Relaxed structures: Fm-3m Al(111) on Fddd Ag2SeO4(001)

13 cells of Al(111) on 3 of Ag2SeO4(001), with [13-4] along [310]; the film is strained by +2.5% and +1.8% in the plane and −1.5% along its normal. The learned potential PET-MAD placed the film on the substrate, for up to three pairs of terminations. DFT then relaxed up to 6 Å on each side of the interface, with the rest of the substrate held and the rest of the film rigid, and the same atoms of each slab alone.

The strained slab of Fm-3m Al(111) alone (Al78), relaxed in r2SCAN+rVV10:
78
Lattice="-8.936 -5.1951 0 8.936 -5.1951 0 0 0 25.6" pbc="T T F"
Al 1.002 -9.066 7.107
Al -1.747 -8.267 7.107
Al -4.497 -7.468 7.107
Al 3.064 -7.068 7.107
Al 0.315 -6.269 7.107
Al -2.435 -5.47 7.107
Al 5.126 -5.07 7.107
Al -5.184 -4.671 7.107
Al 2.377 -4.271 7.107
Al -0.373 -3.472 7.107
Al -3.122 -2.673 7.107
Al 1.69 -1.474 7.107
Al -1.06 -0.674 7.107
Al -0.61 -9.466 9.418
Al 1.452 -7.468 9.418
Al -1.297 -6.669 9.418
Al 6.264 -6.269 9.418
Al -4.047 -5.869 9.418
Al 3.514 -5.47 9.418
Al -6.796 -5.07 9.418
Al 0.765 -4.671 9.418
Al -1.985 -3.871 9.418
Al 5.577 -3.472 9.418
Al -4.734 -3.072 9.418
Al 2.827 -2.672 9.418
Al 0.077 -1.873 9.418
Al 2.596 -8.677 11.669
Al -0.154 -7.878 11.669
Al -2.903 -7.079 11.669
Al 4.658 -6.679 11.669
Al -5.652 -6.279 11.669
Al 1.909 -5.88 11.669
Al -8.402 -5.48 11.669
Al -0.841 -5.081 11.669
Al 6.72 -4.681 11.669
Al -3.59 -4.281 11.669
Al 3.971 -3.882 11.669
Al 1.221 -3.082 11.669
Al -1.528 -2.283 11.669
Al 0.992 -9.077 13.931
Al -1.757 -8.277 13.931
Al -4.507 -7.478 13.931
Al 3.054 -7.079 13.931
Al 0.305 -6.279 13.931
Al -2.445 -5.48 13.931
Al 5.117 -5.081 13.931
Al -5.194 -4.681 13.931
Al 2.367 -4.281 13.931
Al -0.383 -3.482 13.931
Al -3.132 -2.683 13.931
Al 1.68 -1.484 13.931
Al -1.07 -0.685 13.931
Al -0.614 -9.481 16.189
Al 1.448 -7.483 16.189
Al -1.301 -6.684 16.189
Al 6.26 -6.284 16.189
Al -4.051 -5.884 16.189
Al 3.51 -5.485 16.189
Al -6.801 -5.085 16.189
Al 0.761 -4.685 16.189
Al -1.989 -3.886 16.189
Al 5.572 -3.486 16.189
Al -4.738 -3.087 16.189
Al 2.823 -2.687 16.189
Al 0.073 -1.888 16.189
Al 2.587 -8.682 18.478
Al -0.162 -7.883 18.478
Al -2.912 -7.084 18.478
Al 4.649 -6.684 18.478
Al -5.662 -6.284 18.478
Al 1.9 -5.885 18.478
Al -8.411 -5.485 18.478
Al -0.85 -5.085 18.478
Al 6.711 -4.686 18.478
Al -3.599 -4.286 18.478
Al 3.962 -3.887 18.478
Al 1.212 -3.087 18.478
Al -1.537 -2.288 18.478
